Relaxed surfaces of Hf4SbZr3O16 (P1)

Miller indices refer to the conventional cell with roughly a = 7.1 Å, b = 9.2 Å, c = 10.7 Å, alpha = 52.1°, beta = 87.4°, gamma = 88.0°. A slab's termination, or an adsorbate's site, needn't be the most stable one. Unless it was free, the lattice is the bulk crystal's, which may come from another functional.

A (212) slab (32 Hf, 128 O, 8 Sb and 24 Zr atoms), relaxed in r2SCAN with the first 82 atoms held:
192
Lattice="12.6296 0 0 0.4387 14.5908 0 0 0 26.5072" pbc="T T F"
O 4.776 1.061 10.919
O 5.274 8.424 10.889
O 11.63 4.705 11.077
O 11.865 12.092 11.057
Zr 1.299 4.427 11.396
Zr 1.451 11.73 11.365
Zr 7.467 8.198 11.454
Sb 7.403 0.835 11.58
Hf 10.757 2.844 11.587
O 4.95 4.608 11.562
Hf 4.332 6.569 11.576
Hf 10.972 10.073 11.59
Hf 4.561 13.783 11.577
O 0.303 2.615 11.693
Hf 10.332 6.308 11.66
O 11.426 8.011 11.662
O 0.474 9.95 11.679
O 5.213 11.745 11.681
Hf 10.566 13.573 11.677
Sb 0.686 0.711 11.825
O 11.3 0.709 11.799
Zr 7.099 4.699 11.808
Zr 7.361 11.91 11.816
Zr 1.002 7.962 11.852
Hf 4.205 2.748 11.962
Hf 4.304 10.001 11.976
O 9.188 4.393 12.244
O 3.022 8.178 12.172
O 2.611 0.851 12.302
O 9.447 11.69 12.254
O 6.369 6.596 12.437
O 6.419 2.852 12.506
O 6.912 9.893 12.477
O 6.55 13.687 12.493
O 1.04 13.484 12.576
O 0.832 6.063 12.666
O 8.851 0.204 12.876
O 2.649 3.855 12.934
O 9.008 7.539 12.939
O 2.83 11.181 12.926
O 10.888 2.953 13.568
O 10.876 5.793 13.647
O 11.152 10.273 13.582
O 4.061 6.244 13.683
O 11.071 13.126 13.682
O 4.238 13.594 13.718
O 0.621 1.032 13.923
O 4.445 1.94 13.87
O 4.778 9.277 13.865
O 0.562 8.26 13.953
O 7.212 4.701 14.09
O 7.416 11.904 14.111
Zr 9.428 4.338 14.399
Zr 9.714 11.626 14.43
Zr 2.814 0.807 14.488
Hf 6.319 2.682 14.624
Hf 12.537 6.391 14.611
Sb 3.188 8.034 14.614
Hf 6.543 10.043 14.621
O 0.736 11.807 14.596
Hf 12.747 13.769 14.61
O 6.773 0.619 14.696
O 8.45 2.558 14.713
O 0.559 4.353 14.715
Hf 5.913 6.181 14.711
O 8.718 9.814 14.727
Hf 6.118 13.507 14.694
Zr 2.708 4.518 14.85
O 7.086 7.908 14.833
Zr 2.885 11.898 14.842
Zr 8.978 0.571 14.886
Sb 9.102 7.91 14.859
Hf 12.281 2.61 15.01
Hf 12.62 9.947 14.996
O 10.998 0.786 15.206
O 4.794 4.298 15.288
O 11.027 8.05 15.336
O 4.973 11.592 15.278
O 2.259 2.502 15.511
O 1.897 6.295 15.527
O 2.204 10.051 15.54
O 2.155 13.795 15.471
O 7.209 3.521 7.4
O 7.547 10.725 7.428
O 1.362 9.353 7.579
O 0.321 6.276 7.706
O 6.657 6.496 7.723
O 9.654 1.109 7.84
O 0.752 2.088 7.803
O 7.06 13.599 7.813
O 13.026 13.745 7.797
O 3.303 4.645 7.933
O 9.387 8.339 7.881
O 3.549 12.016 7.936
O 9.796 12.23 8.139
O 9.548 4.747 8.188
Sb 12.43 8.287 8.189
O 3.146 0.566 8.342
O 5.044 9.787 8.326
Zr 6.2 11.733 8.335
Zr 5.798 4.379 8.385
O 3.533 7.776 8.37
Zr 11.852 1.043 8.47
O 4.732 2.594 8.484
Hf 2.938 10.149 8.492
Hf 2.591 2.765 8.552
Hf 8.693 6.677 8.613
Hf 8.982 14.08 8.562
Hf 8.644 2.824 8.713
Hf 2.175 6.15 8.676
Hf 2.344 13.531 8.677
Zr 5.291 0.577 8.845
Sb 5.493 7.87 8.773
Hf 8.959 10.099 8.78
Zr 11.584 4.888 8.894
Zr 11.767 12.255 8.912
O 7.262 1.196 8.977
O 11.057 2.86 9.3
O 1.001 4.429 9.301
O 7.313 8.371 9.344
O 11.048 10.339 9.338
O 1.175 11.739 9.252
O 10.705 6.549 9.522
O 11.017 14.035 9.576
O 5.235 6.166 9.703
O 0.939 7.72 9.745
O 5.449 13.386 9.732
O 0.685 0.398 9.919
O 7.168 4.003 9.854
O 7.409 11.252 9.873
O 2.966 10.287 10.435
O 2.75 2.986 10.475
O 2.62 5.921 10.644
O 2.875 13.16 10.605
O 8.685 13.655 10.586
O 9.026 2.105 10.721
O 8.414 6.39 10.652
O 9.142 9.347 10.782
O 8.963 6.096 15.513
O 9.17 13.261 15.629
O 4.35 0.2 15.929
O 10.819 3.78 15.935
O 4.655 7.497 15.892
O 11.084 11.129 15.942
O 6.444 2.818 16.585
O 12.213 6.164 16.615
O 6.617 10.015 16.609
O 6.676 12.943 16.632
O 6.367 5.807 16.706
O 12.532 13.547 16.697
O 0.135 1.931 16.878
O 8.95 8.191 16.903
O 12.793 9.211 16.9
O 8.617 0.837 17.025
O 2.777 4.468 17.108
O 3.001 11.84 17.082
O 8.655 4.356 17.231
Hf 8.169 6.352 17.501
Hf 8.381 13.538 17.506
Hf 1.857 2.666 17.57
Zr 5.112 4.234 17.614
Hf 1.342 6.092 17.645
Hf 2.092 9.907 17.563
Zr 5.242 11.514 17.584
O 2.545 7.843 17.748
Zr 11.297 7.863 17.708
O 8.939 11.491 17.658
Hf 1.687 13.359 17.69
Sb 4.498 0.461 17.863
O 2.414 0.56 17.88
Zr 10.834 4.295 17.892
Zr 4.846 7.693 17.892
Zr 11.161 11.375 17.91
Hf 7.917 2.67 18.005
Sb 11.233 0.306 18.097
O 4.038 2.388 18.066
O 4.152 9.744 18.07
Hf 7.927 9.793 18.079
O 0.732 11.412 18.248
O 6.4 0.516 18.32
O 0.48 4.189 18.281
O 10.07 6.192 18.376
O 10.422 13.28 18.446
O 6.92 7.848 18.47
O 4.67 13.278 18.539
O 4.468 5.942 18.605
O 10.509 9.612 18.596
O 9.88 2.892 18.832
O 12.742 7.187 18.829
O 6.527 3.742 18.941
O 6.583 10.926 18.964
O 0.577 14.19 19.112

A (212) slab (32 Hf, 128 O, 8 Sb and 24 Zr atoms), relaxed in r2SCAN with the first 76 atoms held:
192
Lattice="12.6296 0 0 0.4387 14.5908 0 0 0 27.131" pbc="T T F"
O 0.621 1.032 11.518
O 4.445 1.94 11.465
O 0.562 8.26 11.548
O 4.778 9.277 11.459
O 7.212 4.701 11.685
O 7.416 11.904 11.706
Zr 9.428 4.338 11.994
Zr 9.714 11.626 12.025
Zr 2.814 0.807 12.083
Hf 6.319 2.682 12.218
Hf 12.537 6.391 12.206
Sb 3.188 8.034 12.209
Hf 6.543 10.043 12.216
O 0.736 11.807 12.191
Hf 12.747 13.769 12.204
O 6.773 0.619 12.291
O 8.45 2.558 12.308
O 0.559 4.353 12.31
Hf 5.913 6.181 12.305
O 8.718 9.814 12.322
Hf 6.118 13.507 12.288
Zr 2.708 4.518 12.444
O 7.086 7.908 12.428
Zr 2.885 11.898 12.436
Zr 8.978 0.571 12.481
Sb 9.102 7.91 12.454
Hf 12.281 2.61 12.604
Hf 12.62 9.947 12.591
O 10.998 0.786 12.801
O 4.794 4.298 12.883
O 11.027 8.05 12.93
O 4.973 11.592 12.873
O 2.259 2.502 13.106
O 1.897 6.295 13.122
O 2.204 10.051 13.135
O 2.155 13.795 13.066
O 9.017 6.093 13.204
O 9.247 13.262 13.295
O 4.637 7.403 13.505
O 4.355 0.148 13.568
O 10.806 3.79 13.555
O 11.065 11.054 13.563
O 6.499 2.881 14.21
O 6.674 10.152 14.197
O 6.418 5.734 14.311
O 12.214 6.203 14.347
O 6.662 12.992 14.276
O 12.476 13.443 14.311
O 0.125 1.885 14.493
O 12.861 9.139 14.499
O 8.539 0.869 14.582
O 9.036 8.231 14.552
O 2.763 4.512 14.74
O 2.998 11.9 14.719
Zr 5.213 11.537 15.028
Zr 5.061 4.234 15.059
Zr 11.229 8.006 15.117
Sb 11.165 0.642 15.243
O 8.713 4.415 15.225
Hf 8.094 6.377 15.238
Hf 8.323 13.59 15.24
Hf 1.889 2.651 15.25
Hf 1.464 6.115 15.322
O 2.559 7.818 15.325
O 4.236 9.757 15.342
Hf 2.105 9.881 15.252
O 8.975 11.552 15.344
Hf 1.698 13.381 15.339
O 4.065 2.422 15.355
O 2.433 0.516 15.462
Sb 4.448 0.518 15.488
Zr 10.861 4.506 15.47
Zr 4.764 7.77 15.515
Zr 11.123 11.717 15.478
Hf 7.967 2.555 15.624
Hf 8.066 9.809 15.638
O 0.838 13.86 7.895
O 2.893 10.479 8.027
O 2.838 3.382 8.089
O 9.264 1.958 8.249
O 2.378 6.232 8.442
O 9.151 9.275 8.415
O 3.178 13.076 8.355
O 8.783 13.473 8.359
O 4.747 1.055 8.517
O 8.365 6.299 8.464
O 5.385 8.3 8.533
O 11.514 4.634 8.603
O 11.645 11.825 8.572
Sb 7.733 0.84 8.843
O 5.122 4.816 8.796
Zr 1.641 11.904 8.784
O 5.485 11.73 8.94
O 0.302 2.443 8.961
Zr 1.461 4.369 8.978
O 11.513 7.738 8.988
Zr 7.624 8.256 9.107
O 0.461 9.778 9.091
Hf 10.817 2.763 9.19
Hf 4.29 6.69 9.215
Hf 11.019 9.967 9.192
Sb 0.659 0.499 9.331
Hf 10.313 6.134 9.311
Hf 4.247 10.058 9.329
Hf 10.635 13.371 9.313
Hf 4.582 13.923 9.306
Hf 4.267 2.751 9.397
Zr 1.038 7.842 9.449
O 11.284 0.586 9.464
Zr 7.096 4.859 9.538
Zr 7.41 12.009 9.542
O 3.016 8.306 9.813
O 2.585 0.838 9.907
O 9.15 4.301 9.911
O 6.365 2.954 10.044
O 9.446 11.62 9.974
O 7.039 9.936 10.113
O 6.34 6.617 10.234
O 6.554 13.714 10.173
O 0.768 6.012 10.376
O 1.118 13.396 10.387
O 8.812 0.286 10.456
O 2.69 3.848 10.538
O 2.93 11.239 10.497
O 9.091 7.573 10.567
O 10.919 2.945 11.149
O 11.163 10.178 11.15
O 10.837 5.773 11.276
O 4.021 6.226 11.271
O 11.04 13.103 11.319
O 4.243 13.601 11.362
O 6.782 7.974 15.845
O 0.306 4.143 15.944
O 6.362 0.634 15.954
O 0.605 11.52 15.95
O 10.222 6.37 16.117
O 10.575 9.668 16.216
O 4.774 13.308 16.202
O 10.402 13.497 16.19
O 10.052 2.574 16.255
O 4.484 5.866 16.3
O 6.629 11.111 16.538
O 12.613 0.073 16.552
O 6.417 3.77 16.603
O 12.783 7.433 16.58
O 1.93 2.516 17.29
O 1.972 5.496 17.337
O 2.259 10.039 17.255
O 8.045 6.235 17.375
O 2.186 13.081 17.432
O 8.202 13.61 17.418
O 4.364 0.81 17.552
O 7.939 1.927 17.617
O 4.384 8.023 17.738
O 8.343 9.55 17.693
O 11.267 11.614 17.713
O 10.966 4.331 17.755
O 4.503 11.529 17.931
Zr 6.419 0.547 18.09
Hf 3.718 6.109 18.14
Zr 0.509 4.051 18.156
Hf 10.253 9.901 18.226
Zr 0.932 11.427 18.226
Hf 10.038 13.238 18.236
Hf 4.059 13.465 18.164
Hf 9.938 2.469 18.268
O 4.267 4.079 18.391
Hf 9.847 5.985 18.389
Zr 0.486 0.298 18.481
Sb 0.272 7.682 18.493
O 10.744 7.878 18.488
Zr 6.8 11.346 18.503
O 12.068 2.132 18.586
Zr 6.587 3.882 18.563
O 12.478 9.6 18.734
Hf 3.73 9.85 18.662
Hf 3.241 2.425 18.776
Sb 7.1 7.371 18.837
O 9.855 0.494 18.868
O 8.704 3.986 18.973
O 2.139 7.654 19.014
O 6.04 13.402 18.965
O 5.859 5.795 19.082
O 12.355 5.917 19.06
O 9.049 11.614 19.076
O 12.71 13.261 19.092
O 2.437 0.402 19.21
O 5.831 2.137 19.285
O 5.745 10.051 19.463
O 1.812 3.478 19.611
O 2.33 10.978 19.584
O 8.663 6.679 19.831

A (032) slab (32 Hf, 128 O, 8 Sb and 24 Zr atoms), relaxed in r2SCAN with the first 81 atoms held:
192
Lattice="7.1422 0 0 -0.8165 25.4472 0 0 0 26.6476" pbc="T T F"
O 4.334 0.678 11.009
O 3.91 13.456 10.999
O 5.159 21.877 11.011
O 0.501 0.115 11.119
O 0.099 12.763 11.134
O 5.687 9.322 11.211
O 2.153 15.745 11.173
O 2.549 2.99 11.263
Sb 3.948 10.491 11.555
Zr 3.614 23.294 11.558
Hf 2.352 0.978 11.686
O 6.056 5.162 11.743
O 4.089 6.763 11.749
Hf 6.057 7.276 11.746
O 2.277 11.496 11.732
Hf 1.921 13.682 11.709
O 5.676 17.927 11.734
O 1.849 24.315 11.746
Zr 0.551 3.939 11.836
Zr 0.174 16.736 11.785
O 3.715 19.498 11.788
Hf 5.699 20.066 11.843
Zr 0.186 10.723 11.937
Sb -0.032 23.535 11.921
Zr 3.988 4.597 11.957
Hf 5.587 13.845 12.038
Zr 3.642 17.358 11.975
Hf 5.988 1.07 12.102
Hf 2.34 7.623 12.141
Hf 1.933 20.38 12.084
O 2.03 5.368 12.48
O 5.363 11.54 12.477
O 1.651 18.115 12.497
O 4.944 24.437 12.632
O 0.274 14.872 12.675
O 0.717 8.928 12.789
O 4.431 15.547 12.753
O 0.65 2.087 12.879
O 4.753 2.786 12.877
O 0.182 21.306 12.858
O 3.582 9.219 12.982
O 3.135 21.893 12.995
O 3.027 0.775 13.655
O 6.238 7.067 13.714
O 2.453 13.492 13.652
O 0.49 11.503 13.841
O 5.702 19.725 13.858
O 0.135 24.285 13.932
O 4.073 5.131 14.075
O 5.323 13.552 14.087
O 3.681 17.801 14.085
O 0.263 4.438 14.211
O 2.317 7.42 14.249
O -0.152 17.238 14.195
O 5.85 0.997 14.287
O 1.896 20.112 14.339
Sb 4.111 2.166 14.631
Zr 3.778 14.969 14.634
O 2.441 3.171 14.808
Hf 2.084 5.358 14.785
O 5.839 9.602 14.81
O 2.013 15.99 14.822
Hf 1.699 18.101 14.762
O 5.403 22.285 14.819
O 3.436 23.885 14.826
Hf 5.404 24.399 14.822
Zr 0.337 8.411 14.861
O 3.878 11.173 14.864
Hf 5.862 11.742 14.919
Zr -0.102 21.061 14.912
Zr 0.349 2.398 15.013
Sb 0.132 15.21 14.997
Zr 3.335 21.72 15.033
Hf 5.751 5.52 15.115
Zr 3.805 9.033 15.051
Hf 2.097 12.055 15.16
Hf 5.335 18.192 15.178
Hf 1.687 24.745 15.217
O 5.526 3.215 15.553
O 1.814 9.79 15.573
O 1.377 22.491 15.556
O 2.682 17.406 7.575
O 6.096 23.712 7.627
O 2.837 4.712 7.656
O 6.484 11.022 7.741
O 0.895 2.462 7.918
O 5.772 4.674 7.938
O 4.203 9.181 7.897
O 0.488 15.408 7.9
O 3.67 21.832 7.959
O 0.553 8.583 8.133
O 5.61 17.715 8.073
O 2.343 11.518 8.245
O 0.117 21.118 8.219
O 1.932 24.216 8.18
O 3.876 14.977 8.343
Zr 4.256 5.856 8.445
O 4.267 2.257 8.454
Sb 3.828 18.632 8.538
O 6.194 0.717 8.715
Hf 2.409 9.357 8.669
O 5.82 13.476 8.722
Hf 5.856 15.602 8.685
Hf 1.867 22.164 8.692
Hf 6.321 2.928 8.757
Sb 0.693 6.554 8.76
O 2.641 7.252 8.778
O 2.207 19.722 8.783
Hf 5.424 22.259 8.805
Zr -0.067 25.025 8.76
Zr 4.184 0.22 8.949
Hf 2.462 3.231 8.907
Hf 5.913 9.435 8.865
Zr 0.373 12.215 8.858
Hf 2.109 15.928 8.943
Zr 0.101 19.126 8.901
Zr 3.774 12.93 8.963
O 5.196 19.868 9.295
O 5.724 7.278 9.437
O 1.892 13.749 9.503
O 2.306 0.95 9.561
O 4.197 23.835 9.708
O 0.824 4.3 9.844
O 4.559 11.126 9.818
O 0.613 17.304 9.794
O 0.064 23.267 9.812
O 0.487 10.467 9.945
O 3.897 4.687 9.99
O 3.612 17.357 9.96
O 2.832 9.117 10.649
O 6.047 15.403 10.65
O 2.234 21.819 10.647
O 6.346 2.597 10.808
O 0.796 7.126 10.847
O 0.302 19.789 10.816
O 0.394 6.559 15.912
O 4.525 7.197 15.927
O 5.105 16.117 15.881
O 0.907 0.597 15.952
O 0.398 13.033 15.951
O -0.02 19.171 16.021
O 3.815 0.903 16.134
O 4.011 19.913 16.051
O 3.426 13.621 16.156
O 0.706 3.24 16.833
O 2.652 5.189 16.75
O 2.339 17.906 16.773
O 5.59 24.181 16.816
O 5.813 11.558 16.924
O 0.431 15.847 17.013
O -0.013 8.823 17.111
O 3.825 9.566 17.142
O -0.428 21.483 17.205
O 3.368 22.215 17.242
O 5.655 5.322 17.334
O 2.169 11.808 17.336
O 1.713 24.465 17.286
O 5.128 18.154 17.39
Hf 1.761 9.783 17.671
Hf 1.322 22.461 17.665
Zr 3.77 6.7 17.908
Hf 5.699 16.122 17.864
Sb 3.419 19.339 17.868
Zr 0.685 0.058 17.968
Hf 6.179 3.386 17.99
Sb -0.051 6.944 18.024
Zr 0.273 12.762 17.969
Zr -0.404 19.442 18.019
Zr 4.052 0.656 18.138
Zr 3.627 13.306 18.134
O 6.171 1.259 18.164
O 1.68 20.366 18.188
Hf 5.044 22.856 18.18
O 4.135 2.788 18.316
Hf 2.29 3.807 18.281
O 2.209 7.943 18.338
Hf 5.389 10.126 18.253
O 5.786 14.071 18.273
O 3.752 15.588 18.31
Hf 1.939 16.52 18.273
O 2.14 1.222 18.717
O 5.345 7.896 18.714
O 1.743 14.044 18.727
O 4.934 20.373 18.733
O 0.27 10.842 18.822
O 0.019 17.524 18.832
O -0.106 23.521 18.85
O 4.025 24.332 18.989
O 4.319 11.579 19.096
O 0.454 3.86 19.233
O 3.204 5.291 19.195
O 2.908 18.068 19.22

A (021) slab (24 Hf, 96 O, 6 Sb and 18 Zr atoms), relaxed in r2SCAN with the first 64 atoms held:
144
Lattice="7.1422 0 0 -0.653 17.3965 0 0 0 29.5222" pbc="T T F"
O 2.03 6.873 11.745
O 5.323 15.212 11.88
O 0.49 13.152 12
Hf 5.988 2.576 12.133
O 2.666 0.345 12.172
Zr 3.778 16.704 12.167
Sb 0.132 17.005 12.482
O 4.753 4.402 12.592
O 0.65 3.714 12.718
O 6.238 8.763 12.659
O 5.761 0.622 13.023
Hf 5.862 13.578 13.019
O 2.317 9.206 13.124
O 3.878 13.008 13.065
Hf 2.097 13.928 13.201
O 5.839 11.453 13.29
O 4.073 6.922 13.357
O 0.263 6.264 13.613
Zr 0.337 10.289 13.55
Zr 3.805 10.935 13.627
O 3.027 2.56 13.713
O 0.346 14.977 13.798
O 3.298 15.579 13.83
Hf 2.084 7.27 14.015
O 1.814 11.772 14.008
O 0.952 0.702 14.329
O 5.85 2.891 14.296
Hf 5.751 7.489 14.311
Sb 4.111 4.102 14.428
O 2.441 5.123 14.425
O 4.595 9.29 14.714
Zr 0.349 4.397 14.763
O 0.438 8.612 14.756
O 5.865 13.598 15.062
Hf 6.22 0.972 15.185
O 5.526 5.297 15.151
O 4.252 0.467 15.279
Hf 2.504 1.383 15.513
O 2.06 14.064 15.467
O 3.844 11.744 15.626
O 5.566 16.287 15.556
O 0.012 11.209 15.834
O 0.88 2.782 15.919
Zr 0.061 15.099 15.864
Zr 3.499 15.769 15.866
O 2.617 7.426 15.962
O 3.745 3.103 16.058
Hf 1.862 12.159 16.24
O 1.54 16.62 16.245
O 5.486 7.562 16.38
O 0.653 5.502 16.499
Hf 5.498 12.323 16.633
Zr 3.941 9.054 16.667
O 2.176 10.092 16.672
Sb 0.295 9.356 16.982
O 4.263 14.148 17.092
O 6.401 1.114 17.159
O 0.16 13.461 17.217
Hf 6.026 5.928 17.518
O 5.271 10.369 17.522
O 2.48 1.556 17.623
O 4.042 5.358 17.565
Hf 2.26 6.279 17.701
O 6.003 3.803 17.79
O 0.941 3.337 7.662
O 4.321 3.067 8.19
O 6.24 16.433 8.195
Hf 6.38 3.668 8.591
O 2.132 17.042 8.701
O 6.291 1.673 8.905
Hf 2.502 4.046 8.858
O 3.844 14.656 8.856
Zr 0.813 0.397 9.092
Zr 4.221 1.171 9.202
O 3.889 5.509 9.238
O 0.25 13.957 9.209
O 0.765 5.238 9.263
O 2.81 10.253 9.272
O 2.307 2.072 9.614
Hf 2.03 15 9.563
O 5.758 10.637 9.71
Hf 5.582 15.169 9.656
O 0.664 8.36 9.935
Sb 3.969 11.611 9.997
O 2.357 12.757 9.995
O 4.42 16.937 10.236
Zr 0.245 12.13 10.268
O 0.269 16.297 10.415
O 4.077 8.082 10.547
O 5.342 12.963 10.512
O 6.336 3.818 10.567
Hf 6.048 8.701 10.701
Hf 2.279 9.008 10.897
O 2.488 4.296 10.974
O 4.326 1.988 11.109
O 6.019 6.579 11.079
Zr 0.535 5.444 11.247
Zr 3.995 6.03 11.151
O 0.485 1.446 11.382
O 0.748 10.512 11.476
O 2.431 15.083 11.511
O 3.72 10.652 11.632
Hf 2.292 2.422 11.772
O 3.585 16.631 17.946
Zr 0.452 2.605 18.024
Zr 3.971 3.318 18.036
O 2.526 12.281 18.22
O 0.54 7.303 18.341
O -0.216 16.023 18.316
O 3.562 7.968 18.398
O 1.945 4.141 18.506
Hf 1.651 17.08 18.608
O 0.585 10.323 18.832
O 5.323 12.625 18.767
Hf 5.227 17.272 18.93
Sb 3.596 13.886 19.006
O 4.803 1.762 19.089
O 1.874 14.871 19.102
Zr -0.19 14.057 19.172
O 0.552 0.99 19.402
O 5.878 6.104 19.531
Hf 5.868 10.748 19.596
O 5.082 15.015 19.693
O 2.353 6.383 19.919
Hf 2.117 11.205 19.959
O 3.99 3.977 20.131
O 3.925 10.262 20.092
O 0.155 3.385 20.193
Zr 0.437 7.466 20.345
O 0.186 12.269 20.329
O 2.94 0.254 20.374
Zr 3.798 7.997 20.392
O 5.961 8.8 20.403
Hf 1.883 4.449 20.596
O 3.113 12.853 20.577
O 1.913 8.845 20.849
O 5.7 0.4 20.968
Zr 4.042 1.854 20.978
Hf 5.56 4.941 21.124
Sb 0.092 1.692 21.449
O 0.389 5.716 21.513
O 2.392 2.887 21.719
O 4.455 6.471 21.697
O 5.571 2.931 22.01

A (012) slab (16 Hf, 64 O, 4 Sb and 12 Zr atoms), relaxed in r2SCAN with the first 38 atoms held:
96
Lattice="7.1422 0 0 -0.1625 14.5964 0 0 0 25.647" pbc="T T F"
O 2.943 0.855 10.815
O 6.355 4.746 10.813
O 3.027 8.152 10.808
O 6.401 11.888 10.835
Hf 2.586 2.899 11.215
Hf 2.504 10.263 11.212
Hf 5.988 6.684 11.395
Hf 5.914 13.901 11.385
Hf 6.352 2.864 11.609
Hf 2.352 6.383 11.696
Hf 6.22 10.117 11.717
Hf 2.248 13.71 11.7
O 4.368 3.124 12.118
O 4.252 10.396 12.148
O 4.334 5.973 12.313
O 0.952 9.428 12.292
O 4.237 13.234 12.272
O 0.979 2.084 12.39
O 0.501 6.369 12.728
O 0.427 13.721 12.784
O 2.304 4.466 12.902
O 5.761 8.25 12.863
O 2.193 11.762 12.931
O 5.852 0.915 13.093
O 2.666 7.569 13.443
O 2.767 0.309 13.53
O 6.329 3.924 13.471
O 6.219 11.252 13.501
Zr 4.295 4.433 13.822
Zr 4.152 11.736 13.862
Sb 0.785 8.135 14.006
Zr 0.675 0.898 14.072
Zr 0.827 4.607 14.448
Zr 4.431 7.959 14.405
Sb 4.437 0.701 14.473
Zr 0.714 11.988 14.482
O 4.071 2.588 14.777
O 3.952 9.925 14.812
O 2.087 4.797 7.788
O 1.833 11.905 7.764
O 3.365 14.196 7.787
O 6.131 1.137 7.947
O 5.69 8.367 7.851
O 5.871 4.578 8.038
O 5.704 11.887 7.97
O 2.364 8.107 8.124
Zr 3.731 12.314 8.488
Sb 0.781 1.062 8.591
Zr 3.87 4.715 8.666
Zr 0.391 8.382 8.758
Zr 0.276 12.023 8.922
Zr 4.424 0.842 8.999
Zr 0.435 4.73 8.976
Sb 4.096 8.346 9.046
O 3.733 2.841 9.354
O 3.749 10.222 9.406
O 4.501 6.464 9.562
O 0.746 10.058 9.729
O 0.723 2.789 9.841
O 4.666 13.607 9.812
O 0.55 6.705 9.909
O 0.437 14.055 9.852
O 2.444 4.815 10.378
O 5.837 8.52 10.365
O 2.354 12.178 10.358
O 5.843 1.201 10.613
O 4.974 6.06 14.941
O 4.799 13.482 14.93
O 1.046 2.558 15.205
O 0.942 10.102 15.287
O 0.898 6.328 15.399
O 0.787 13.853 15.372
O 6.132 0.949 15.802
O 2.743 4.568 15.779
O 2.606 12.007 15.827
O 3.161 0.746 16.134
O 5.96 8.188 16.088
O 6.609 4.384 16.197
O 2.922 8.027 16.185
O 6.428 11.834 16.187
Hf 3.064 2.732 16.72
Hf 2.857 10.009 16.687
Hf 6.756 2.611 16.927
Hf 6.098 6.276 16.851
Hf 6.583 9.959 16.894
Hf 6.023 13.64 16.858
Hf 2.408 6.292 16.967
Hf 2.358 13.647 16.991
O 4.836 2.702 17.596
O 4.629 10.164 17.552
O 4.31 6.073 17.695
O 4.247 13.542 17.734
O 1.395 2.617 17.828
O 0.68 6.375 17.947
O 1.172 9.969 17.855
O 0.59 13.831 17.928
